Relaxed surfaces of Sc5Ge3 (P63/mcm)

Miller indices refer to the conventional cell with roughly a = 7.9 Å, c = 5.9 Å. A slab's termination, or an adsorbate's site, needn't be the most stable one. Unless it was free, the lattice is the bulk crystal's, which may come from another functional.

A (0001) slab with GeSc beyond the crystal's formula (Ge22Sc36), relaxed in r2SCAN:
58
Lattice="7.936 0 0 0 13.7456 0 0 0 23.7525" pbc="T T F"
Ge 2.446 4.202 7.548
Ge 6.989 6.873 7.547
Ge 2.446 9.544 7.548
Ge 6.41 2.622 7.568
Sc 4.978 5.102 7.625
Sc 1.923 6.873 7.609
Sc 4.978 8.643 7.625
Ge 6.41 11.124 7.568
Sc 6.137 0 7.735
Sc 1.003 1.776 7.665
Sc 1.003 11.97 7.665
Sc 3.98 2.276 8.822
Sc 7.925 4.603 8.79
Sc 7.925 9.143 8.79
Sc 3.98 11.469 8.822
Ge 4.801 0 10.363
Sc 6.971 1.685 10.444
Ge 1.576 2.705 10.395
Ge 5.529 4.157 10.397
Sc 3 5.196 10.406
Ge 0.84 6.873 10.408
Sc 5.896 6.873 10.409
Sc 3 8.549 10.406
Ge 5.529 9.589 10.397
Ge 1.576 11.041 10.395
Sc 6.971 12.061 10.444
Sc 1.918 0 10.459
Sc 3.968 2.296 11.876
Sc 0 4.581 11.876
Sc 0 9.165 11.876
Sc 3.968 11.45 11.876
Sc 6.018 0 13.293
Sc 0.965 1.685 13.308
Sc 4.936 5.196 13.346
Sc 2.04 6.873 13.344
Ge 7.096 6.873 13.344
Sc 4.936 8.549 13.346
Sc 0.965 12.061 13.308
Ge 3.135 0 13.389
Ge 6.36 2.705 13.358
Ge 2.407 4.157 13.356
Ge 2.407 9.589 13.356
Ge 6.36 11.041 13.358
Sc 3.956 2.276 14.931
Sc 3.956 11.469 14.931
Sc 0.011 4.603 14.963
Sc 0.011 9.143 14.963
Sc 1.799 0 16.017
Sc 6.933 1.776 16.087
Sc 2.958 5.102 16.127
Sc 6.013 6.873 16.144
Sc 2.958 8.643 16.127
Sc 6.933 11.97 16.087
Ge 1.526 2.622 16.184
Ge 5.49 4.202 16.204
Ge 0.947 6.873 16.205
Ge 5.49 9.544 16.204
Ge 1.526 11.124 16.184
